Relaxed structures: I-42d CuBSe2(101) on Pm-3m SrTiO3(100)

2 cells of CuBSe2(101) on 4 of SrTiO3(100), with [010] along [011]; the film is strained by +4.6% and +0.4% in the plane and −2.2% along its normal. The learned potential PET-MAD placed the film on the substrate, for up to three pairs of terminations. DFT then relaxed up to 6 Å on each side of the interface, with the rest of the substrate held and the rest of the film rigid, and the same atoms of each slab alone.

The interface (16 B, 16 Cu, 60 O, 32 Se, 20 Sr and 20 Ti atoms), relaxed in r2SCAN+rVV10:
164
Lattice="3.902 3.902 0 -7.804 7.804 0 0 0 50.4" pbc="T T F"
O 1.948 1.948 6.899
O -1.954 5.85 6.899
O 1.948 5.85 6.899
O -1.954 9.752 6.899
Sr -3.898 3.904 7.108
Sr 0.004 3.904 7.108
Sr -7.8 7.806 7.108
Sr -3.898 7.806 7.108
O -0.001 1.949 8.845
Ti -1.95 1.952 8.8
Ti 1.952 1.952 8.8
O -1.952 3.9 8.844
O 1.95 3.9 8.844
Ti -5.852 5.854 8.8
O -3.903 5.851 8.845
Ti -1.95 5.854 8.8
O -0.001 5.851 8.845
O -5.854 7.802 8.844
O -1.952 7.802 8.844
O -3.903 9.753 8.845
O 1.95 1.949 10.811
O -1.952 5.851 10.811
O 1.95 5.851 10.811
O -1.952 9.753 10.811
Sr 0.002 0.001 10.853
Sr -3.9 3.903 10.853
Sr 0.002 3.903 10.853
Sr -3.9 7.805 10.853
Ti -1.951 1.951 12.746
O 0 1.951 12.746
Ti 1.951 1.951 12.746
O -1.951 3.902 12.746
O 1.951 3.902 12.746
Ti -5.853 5.853 12.746
O -3.902 5.853 12.746
Ti -1.951 5.853 12.746
O 0 5.853 12.746
O -5.853 7.804 12.746
O -1.951 7.804 12.746
O -3.902 9.755 12.746
Sr 0 0 14.697
O -1.951 1.951 14.697
O 1.951 1.951 14.697
Sr -3.902 3.902 14.697
Sr 0 3.902 14.697
O -5.853 5.853 14.697
O -1.951 5.853 14.697
Sr -3.902 7.804 14.697
Ti -1.951 1.951 16.648
O 0 1.951 16.648
Ti 1.951 1.951 16.648
O -1.951 3.902 16.648
O 1.951 3.902 16.648
Ti -5.853 5.853 16.648
O -3.902 5.853 16.648
Ti -1.951 5.853 16.648
O 0 5.853 16.648
O -5.853 7.804 16.648
O -1.951 7.804 16.648
O -3.902 9.755 16.648
Sr 0 0 18.599
O -1.951 1.951 18.599
O 1.951 1.951 18.599
Sr -3.902 3.902 18.599
Sr 0 3.902 18.599
O -5.853 5.853 18.599
O -1.951 5.853 18.599
Sr -3.902 7.804 18.599
O -0.005 5.906 20.449
O -1.915 3.909 20.488
Ti -1.927 5.834 20.514
Ti 1.951 5.847 20.514
Ti -5.852 5.862 20.544
O -5.813 7.804 20.488
O -3.907 9.805 20.512
O -0.018 1.914 20.596
O 1.898 3.905 20.593
O -3.901 5.815 20.613
O -2 7.811 20.591
Ti -5.831 9.741 20.563
Sr 0.026 3.866 22.541
O -1.768 5.774 22.482
O -5.955 5.96 22.513
O 1.778 5.963 22.474
Sr -3.902 7.832 22.548
Sr -0.023 7.789 22.521
O -5.806 9.636 22.51
Sr -7.752 7.803 22.586
O 1.964 3.935 24.188
O -3.901 5.914 24.181
Ti -1.913 1.929 24.293
O -0.08 1.989 24.283
Ti -1.978 5.763 24.304
O -1.965 7.826 24.263
O -2.036 3.921 24.441
Ti -5.777 5.781 24.387
Ti -5.758 9.8 24.44
O -3.952 9.727 24.523
O -5.955 7.782 24.599
O -0.032 5.82 24.654
Cu -6.619 8.062 26.375
Cu -0.436 6.19 26.498
Se 1.148 2.587 26.922
Se -0.793 8.483 26.919
Cu -0.992 2.716 27.918
Cu -2.876 8.535 27.974
Se -1.593 4.964 28.223
Se -3.537 10.771 28.229
B 2.173 2.999 28.606
B -3.74 5.031 28.614
Se 1.707 5.043 29.082
Se -4.144 7.024 29.14
B -0.237 5.541 29.724
B -6.086 7.49 29.738
Se 1.612 1.737 30.165
Se -0.322 7.598 30.159
Cu -0.711 2.064 30.747
Cu -2.626 7.925 30.776
Se -0.659 4.405 31.423
Se -2.618 10.259 31.431
Cu -2.983 4.447 32.027
Cu -4.934 10.3 32.027
Se 2.527 4.758 32.752
Se -3.326 6.709 32.752
B 0.442 4.892 33.132
B -5.411 6.843 33.132
Se 0.009 6.871 33.689
Se -5.843 8.822 33.689
B -0.017 1.452 34.249
B -1.968 7.305 34.249
Se -0.149 3.536 34.628
Se -2.1 9.389 34.628
Cu -2.41 3.87 35.354
Cu -4.361 9.723 35.354
Se 3.406 4.256 35.953
Se -2.447 6.207 35.953
Cu 1.073 4.292 36.553
Cu -4.78 6.243 36.553
Se 0.731 6.555 37.279
Se -5.122 8.506 37.279
B 0.597 0.836 37.658
B -1.354 6.689 37.658
Se 0.164 2.814 38.215
Se -1.787 8.667 38.215
B -1.818 3.25 38.758
B -3.769 9.103 38.758
Se -1.943 5.318 39.158
Se -3.894 11.171 39.158
Cu 1.654 3.667 39.962
Cu -4.199 5.617 39.962
Se 1.608 6.052 40.438
Se -4.245 8.003 40.438
Cu -0.685 5.969 41.099
Cu -6.538 7.92 41.099
Se 0.858 2.365 41.819
Se -1.093 8.218 41.819
B -1.307 2.672 42.169
B -3.258 8.525 42.169
B 2.339 3.388 42.626
B -3.514 5.339 42.626
Se -1.656 4.603 42.853
Se -3.607 10.456 42.853
Se 2.041 5.147 43.527
Se -3.812 7.098 43.527

The strained slab of I-42d CuBSe2(101) alone (16 B, 16 Cu and 32 Se atoms), relaxed in r2SCAN+rVV10:
64
Lattice="3.902 3.902 0 -7.804 7.804 0 0 0 30.24" pbc="T T F"
Se 1.286 2.928 6.715
Se -4.566 4.879 6.716
Cu 0.708 0.809 6.989
Cu -1.243 6.662 6.989
Cu -0.832 2.654 7.833
Cu -2.783 8.507 7.833
Se -1.621 4.871 8.269
Se -3.571 10.724 8.269
B 2.117 3.087 8.575
B -3.736 5.038 8.575
Se 1.739 5.11 9.123
Se -4.114 7.061 9.123
B -0.22 5.561 9.727
B -6.073 7.512 9.727
Se 1.582 1.77 10.125
Se -0.369 7.623 10.125
Cu -0.701 2.107 10.79
Cu -2.651 7.96 10.79
Se -0.67 4.438 11.423
Se -2.621 10.291 11.423
Cu -3.001 4.461 12.021
Cu -4.952 10.314 12.021
Se 2.51 4.773 12.746
Se -3.343 6.724 12.746
B 0.425 4.907 13.126
B -5.428 6.858 13.126
Se -0.008 6.886 13.683
Se -5.861 8.836 13.683
B -0.035 1.467 14.243
B -1.986 7.32 14.243
Se -0.167 3.551 14.622
Se -2.118 9.404 14.622
Cu -2.427 3.885 15.348
Cu -4.378 9.738 15.348
Se 3.389 4.271 15.947
Se -2.464 6.222 15.947
Cu 1.056 4.307 16.548
Cu -4.797 6.258 16.548
Se 0.713 6.569 17.273
Se -5.14 8.521 17.273
B 0.579 0.851 17.652
B -1.372 6.704 17.652
Se 0.147 2.829 18.209
Se -1.804 8.682 18.209
B -1.836 3.265 18.752
B -3.787 9.118 18.752
Se -1.961 5.333 19.152
Se -3.912 11.186 19.152
Cu 1.637 3.681 19.956
Cu -4.216 5.632 19.956
Se 1.59 6.067 20.432
Se -4.263 8.018 20.432
Cu -0.702 5.984 21.093
Cu -6.555 7.935 21.093
Se 0.841 2.38 21.813
Se -1.11 8.233 21.813
B -1.324 2.687 22.163
B -3.275 8.54 22.163
B 2.322 3.403 22.619
B -3.531 5.354 22.619
Se -1.673 4.618 22.847
Se -3.624 10.471 22.847
Se 2.023 5.162 23.521
Se -3.83 7.113 23.521

The interface (16 B, 16 Cu, 60 O, 32 Se, 20 Sr and 20 Ti atoms), relaxed in r2SCAN+rVV10:
164
Lattice="3.902 3.902 0 -7.804 7.804 0 0 0 50.4" pbc="T T F"
O 0.046 1.979 6.821
O -1.913 3.936 6.815
O 1.989 3.936 6.815
O -3.856 5.881 6.821
O 0.046 5.881 6.821
O -5.815 7.838 6.815
O -1.913 7.838 6.815
O -3.856 9.783 6.821
Ti 1.89 1.905 6.908
Ti -2.012 5.807 6.908
Ti 1.89 5.807 6.908
Ti -2.012 9.709 6.908
Sr -0.035 3.886 8.649
Sr 3.867 3.886 8.649
Sr -3.937 7.788 8.649
Sr -0.035 7.788 8.649
O -1.932 1.957 8.749
O -5.834 5.859 8.749
O -1.932 5.859 8.749
O -5.834 9.761 8.749
Ti 1.908 1.948 10.717
O 0.022 1.952 10.699
O -1.923 3.902 10.7
O 1.979 3.902 10.7
Ti -1.994 5.85 10.717
Ti 1.908 5.85 10.717
O -3.88 5.854 10.699
O 0.022 5.854 10.699
O -5.825 7.804 10.7
O -1.923 7.804 10.7
O -3.88 9.755 10.699
Ti -1.994 9.752 10.717
Sr 0 0 12.639
O -1.951 1.951 12.639
O 1.951 1.951 12.639
Sr -3.902 3.902 12.639
Sr 0 3.902 12.639
O -5.853 5.853 12.639
O -1.951 5.853 12.639
Sr -3.902 7.804 12.639
Ti -1.951 1.951 14.59
O 0 1.951 14.59
Ti 1.951 1.951 14.59
O -1.951 3.902 14.59
O 1.951 3.902 14.59
Ti -5.853 5.853 14.59
O -3.902 5.853 14.59
Ti -1.951 5.853 14.59
O 0 5.853 14.59
O -5.853 7.804 14.59
O -1.951 7.804 14.59
O -3.902 9.755 14.59
Sr 0 0 16.541
O -1.951 1.951 16.541
O 1.951 1.951 16.541
Sr -3.902 3.902 16.541
Sr 0 3.902 16.541
O -5.853 5.853 16.541
O -1.951 5.853 16.541
Sr -3.902 7.804 16.541
Ti -1.951 1.951 18.492
O 0 1.951 18.492
Ti 1.951 1.951 18.492
O -1.951 3.902 18.492
O 1.951 3.902 18.492
Ti -5.853 5.853 18.492
O -3.902 5.853 18.492
Ti -1.951 5.853 18.492
O 0 5.853 18.492
O -5.853 7.804 18.492
O -1.951 7.804 18.492
O -3.902 9.755 18.492
Sr -3.899 3.9 20.393
Sr -0.021 3.92 20.396
O 1.996 5.801 20.425
O -1.968 5.874 20.407
Sr -3.877 7.78 20.401
O -1.972 9.766 20.433
Sr -3.903 11.702 20.405
O 1.94 1.976 20.482
O -1.926 3.911 22.306
O 0.013 5.862 22.306
O 0.013 1.921 22.45
O -3.899 5.845 22.403
Ti -1.933 5.846 22.418
O -5.842 7.803 22.39
O -1.961 7.808 22.365
Ti -5.863 9.739 22.387
Ti -1.941 9.743 22.449
O -3.929 9.764 22.437
O 1.932 3.876 22.524
Ti 1.947 5.851 22.454
Sr -3.876 3.893 24.133
Sr -0.058 3.93 24.185
Sr -3.88 7.803 24.157
Sr -3.87 11.666 24.2
O -2.017 2.115 24.294
O -1.846 5.836 24.286
O -1.974 9.735 24.334
O -5.88 9.592 24.503
Cu 1.738 1.812 26.372
Se -3.795 6.226 26.948
Se 2.141 4.114 26.956
Cu -0.619 8.071 27.25
Cu 0.04 3.97 27.98
Cu -5.957 6.094 28
Se -6.587 8.349 28.305
Se -0.791 6.197 28.423
B 3.012 4.451 28.719
B -2.887 6.405 28.765
Se -1.326 2.574 29.246
Se -3.261 8.452 29.259
B -5.224 8.919 29.823
B 0.629 6.926 29.867
Se 2.474 3.159 30.266
Se -3.437 5.084 30.286
Cu 0.165 3.471 30.891
Cu -1.815 9.358 30.926
Se -5.668 7.784 31.532
Se 0.19 5.803 31.559
Cu 3.716 3.896 32.15
Cu -2.137 5.847 32.15
Se -0.529 2.256 32.876
Se -2.48 8.109 32.876
B 1.288 6.292 33.255
B -4.565 8.243 33.255
Se -3.046 4.369 33.812
Se -4.997 10.222 33.812
B 0.829 2.852 34.373
B -1.122 8.705 34.373
Se 0.697 4.936 34.751
Se -5.156 6.887 34.751
Cu -1.563 5.27 35.477
Cu -3.515 11.123 35.477
Se 0.35 1.754 36.077
Se -1.601 7.607 36.077
Cu 1.919 5.692 36.677
Cu -3.934 7.643 36.677
Se -2.325 4.053 37.402
Se -4.276 9.906 37.402
B 1.443 2.236 37.781
B -0.508 8.089 37.781
Se 1.01 4.214 38.338
Se -4.843 6.165 38.338
B -0.972 4.65 38.881
B -2.923 10.503 38.881
Se 0.854 0.866 39.281
Se -1.097 6.718 39.281
Cu 2.501 5.067 40.085
Cu -3.353 7.018 40.085
Se -1.448 3.55 40.562
Se -3.399 9.403 40.562
Cu 0.161 7.369 41.222
Cu -5.692 9.32 41.222
Se 1.704 3.766 41.942
Se -4.149 5.717 41.942
B -0.461 4.072 42.292
B -2.412 9.925 42.292
B -0.717 0.886 42.749
B -2.667 6.739 42.749
Se -0.809 6.003 42.976
Se -6.662 7.954 42.976
Se -1.015 2.646 43.65
Se -2.966 8.498 43.65

The interface (16 B, 16 Cu, 60 O, 32 Se, 20 Sr and 20 Ti atoms), relaxed in r2SCAN+rVV10:
164
Lattice="3.902 3.902 0 -7.804 7.804 0 0 0 50.4" pbc="T T F"
O 0.046 1.979 6.8
O -1.913 3.936 6.794
O 1.989 3.936 6.794
O -3.856 5.881 6.8
O 0.046 5.881 6.8
O -5.815 7.838 6.794
O -1.913 7.838 6.794
O -3.856 9.783 6.8
Ti 1.89 1.905 6.888
Ti -2.012 5.807 6.888
Ti 1.89 5.807 6.888
Ti -2.012 9.709 6.888
Sr -0.035 3.886 8.628
Sr 3.867 3.886 8.628
Sr -3.937 7.788 8.628
Sr -0.035 7.788 8.628
O -1.932 1.957 8.728
O -5.834 5.859 8.728
O -1.932 5.859 8.728
O -5.834 9.761 8.728
Ti 1.908 1.948 10.696
O 0.022 1.952 10.679
O -1.923 3.902 10.679
O 1.979 3.902 10.679
Ti -1.994 5.85 10.696
Ti 1.908 5.85 10.696
O -3.88 5.854 10.679
O 0.022 5.854 10.679
O -5.825 7.804 10.679
O -1.923 7.804 10.679
O -3.88 9.755 10.679
Ti -1.994 9.752 10.696
Sr 0 0 12.618
O -1.951 1.951 12.618
O 1.951 1.951 12.618
Sr -3.902 3.902 12.618
Sr 0 3.902 12.618
O -5.853 5.853 12.618
O -1.951 5.853 12.618
Sr -3.902 7.804 12.618
Ti -1.951 1.951 14.569
O 0 1.951 14.569
Ti 1.951 1.951 14.569
O -1.951 3.902 14.569
O 1.951 3.902 14.569
Ti -5.853 5.853 14.569
O -3.902 5.853 14.569
Ti -1.951 5.853 14.569
O 0 5.853 14.569
O -5.853 7.804 14.569
O -1.951 7.804 14.569
O -3.902 9.755 14.569
Sr 0 0 16.52
O -1.951 1.951 16.52
O 1.951 1.951 16.52
Sr -3.902 3.902 16.52
Sr 0 3.902 16.52
O -5.853 5.853 16.52
O -1.951 5.853 16.52
Sr -3.902 7.804 16.52
Ti -1.951 1.951 18.471
O 0 1.951 18.471
Ti 1.951 1.951 18.471
O -1.951 3.902 18.471
O 1.951 3.902 18.471
Ti -5.853 5.853 18.471
O -3.902 5.853 18.471
Ti -1.951 5.853 18.471
O 0 5.853 18.471
O -5.853 7.804 18.471
O -1.951 7.804 18.471
O -3.902 9.755 18.471
O 1.95 1.959 20.403
Sr 0 3.903 20.373
O -5.843 5.846 20.41
O 1.956 5.845 20.399
O -1.962 5.869 20.405
Sr -7.801 7.804 20.376
Sr -3.901 7.804 20.379
Sr -0.003 7.803 20.376
O -2.018 3.913 22.33
Ti -1.944 1.958 22.412
O 0.004 2.024 22.355
O 2.02 3.909 22.395
O 0.005 5.789 22.352
Ti -5.85 5.851 22.426
O -3.904 5.921 22.406
Ti -1.951 5.852 22.416
O -5.913 7.801 22.357
O -1.887 7.805 22.38
O -3.904 9.698 22.353
Ti -5.847 9.759 22.413
Sr -0.011 3.915 24.119
Sr -7.776 7.816 24.122
Sr -3.906 7.829 24.138
Sr 0.019 7.766 24.13
O -1.941 2.034 24.298
O -1.901 5.831 24.316
O -5.86 9.715 24.306
O -2.01 9.754 24.331
Se -3.844 5.836 26.85
Se 2.014 3.674 26.992
Se -0.463 5.917 27.528
Se -6.339 7.899 27.54
B -5.566 6.051 27.861
B 0.318 4.07 27.971
B -2.375 6.292 28.203
B -0.441 0.452 28.256
Se -0.843 2.555 28.494
Se -2.734 8.436 28.509
Cu 0.859 6.934 29.271
Cu -4.955 8.883 29.265
Se -2.907 5.34 29.937
Se 2.956 3.382 29.982
Cu 0.498 3.464 30.228
Cu -5.334 5.415 30.271
Se 0.257 5.706 31.226
Se -5.589 7.66 31.227
B -1.81 5.845 31.613
B -7.655 7.798 31.63
Se -0.281 1.986 32.159
Se -2.232 7.839 32.159
B -2.259 2.421 32.719
B -4.21 8.274 32.719
Se -2.391 4.505 33.098
Se -4.342 10.358 33.098
Cu 1.202 2.888 33.824
Cu -4.651 4.839 33.824
Se 1.165 5.225 34.424
Se -4.688 7.176 34.424
Cu -1.169 5.261 35.024
Cu -7.021 7.212 35.024
Se 0.44 1.671 35.749
Se -1.511 7.523 35.749
B -1.645 1.804 36.128
B -3.596 7.657 36.128
Se -2.078 3.783 36.685
Se -4.029 9.636 36.685
B 1.798 2.266 37.246
B -4.056 4.217 37.246
Se 1.666 4.35 37.624
Se -4.187 6.301 37.624
Cu -0.595 4.684 38.35
Cu -6.448 6.636 38.35
Se -0.619 7.015 38.942
Se -6.472 8.966 38.942
Cu -0.992 1.151 39.561
Cu -2.943 7.004 39.561
Se -1.339 3.423 40.247
Se -3.29 9.276 40.247
B -3.408 3.568 40.641
B -5.359 9.421 40.641
Se 2.002 3.59 41.218
Se -3.851 5.541 41.218
B -0.011 3.966 41.792
B -5.864 5.917 41.792
Se -0.198 6.083 42.1
Se -6.051 8.034 42.1
Cu -0.455 1.016 42.528
Cu -2.406 6.869 42.528
Cu -2.293 2.559 43.357
Cu -4.244 8.412 43.357
Se -0.172 3.118 43.646
Se -2.123 8.971 43.646

The strained slab of I-42d CuBSe2(101) alone (16 B, 16 Cu and 32 Se atoms), relaxed in r2SCAN+rVV10:
64
Lattice="3.902 3.902 0 -7.804 7.804 0 0 0 30.24" pbc="T T F"
Se 2.023 3.853 6.755
Se -3.831 5.805 6.757
Se -0.469 5.976 7.412
Se -6.323 7.927 7.412
B 0.303 4.127 7.747
B -5.551 6.079 7.747
B -0.438 0.472 8.094
B -2.388 6.326 8.094
Se -0.783 2.62 8.399
Se -2.734 8.473 8.399
Cu -3.008 3.053 9.147
Cu -4.96 8.907 9.147
Se 2.942 3.41 9.825
Se -2.911 5.361 9.825
Cu 0.522 3.479 10.17
Cu -5.331 5.429 10.17
Se 0.255 5.726 11.102
Se -5.598 7.677 11.102
B -1.815 5.859 11.494
B -7.668 7.81 11.494
Se -0.292 1.997 12.037
Se -2.243 7.85 12.037
B -2.269 2.431 12.597
B -4.22 8.284 12.597
Se -2.401 4.515 12.976
Se -4.352 10.368 12.976
Cu 1.191 2.898 13.702
Cu -4.662 4.849 13.702
Se 1.154 5.235 14.301
Se -4.699 7.186 14.301
Cu -1.179 5.271 14.901
Cu -7.032 7.222 14.901
Se 0.43 1.681 15.626
Se -1.521 7.534 15.626
B -1.655 1.815 16.006
B -3.606 7.668 16.006
Se -2.088 3.793 16.563
Se -4.039 9.646 16.563
B 1.787 2.276 17.124
B -4.066 4.227 17.124
Se 1.655 4.36 17.502
Se -4.198 6.311 17.502
Cu -0.605 4.695 18.228
Cu -6.458 6.646 18.228
Se -0.629 7.025 18.819
Se -6.482 8.976 18.819
Cu -1.002 1.161 19.439
Cu -2.953 7.014 19.439
Se -1.35 3.433 20.125
Se -3.301 9.286 20.125
B -3.418 3.578 20.519
B -5.369 9.431 20.519
Se 1.991 3.6 21.096
Se -3.862 5.551 21.096
B -0.022 3.976 21.67
B -5.875 5.927 21.67
Se -0.208 6.094 21.977
Se -6.061 8.045 21.977
Cu -0.466 1.027 22.406
Cu -2.417 6.88 22.406
Cu -2.303 2.569 23.235
Cu -4.254 8.422 23.235
Se -0.182 3.128 23.523
Se -2.133 8.981 23.523
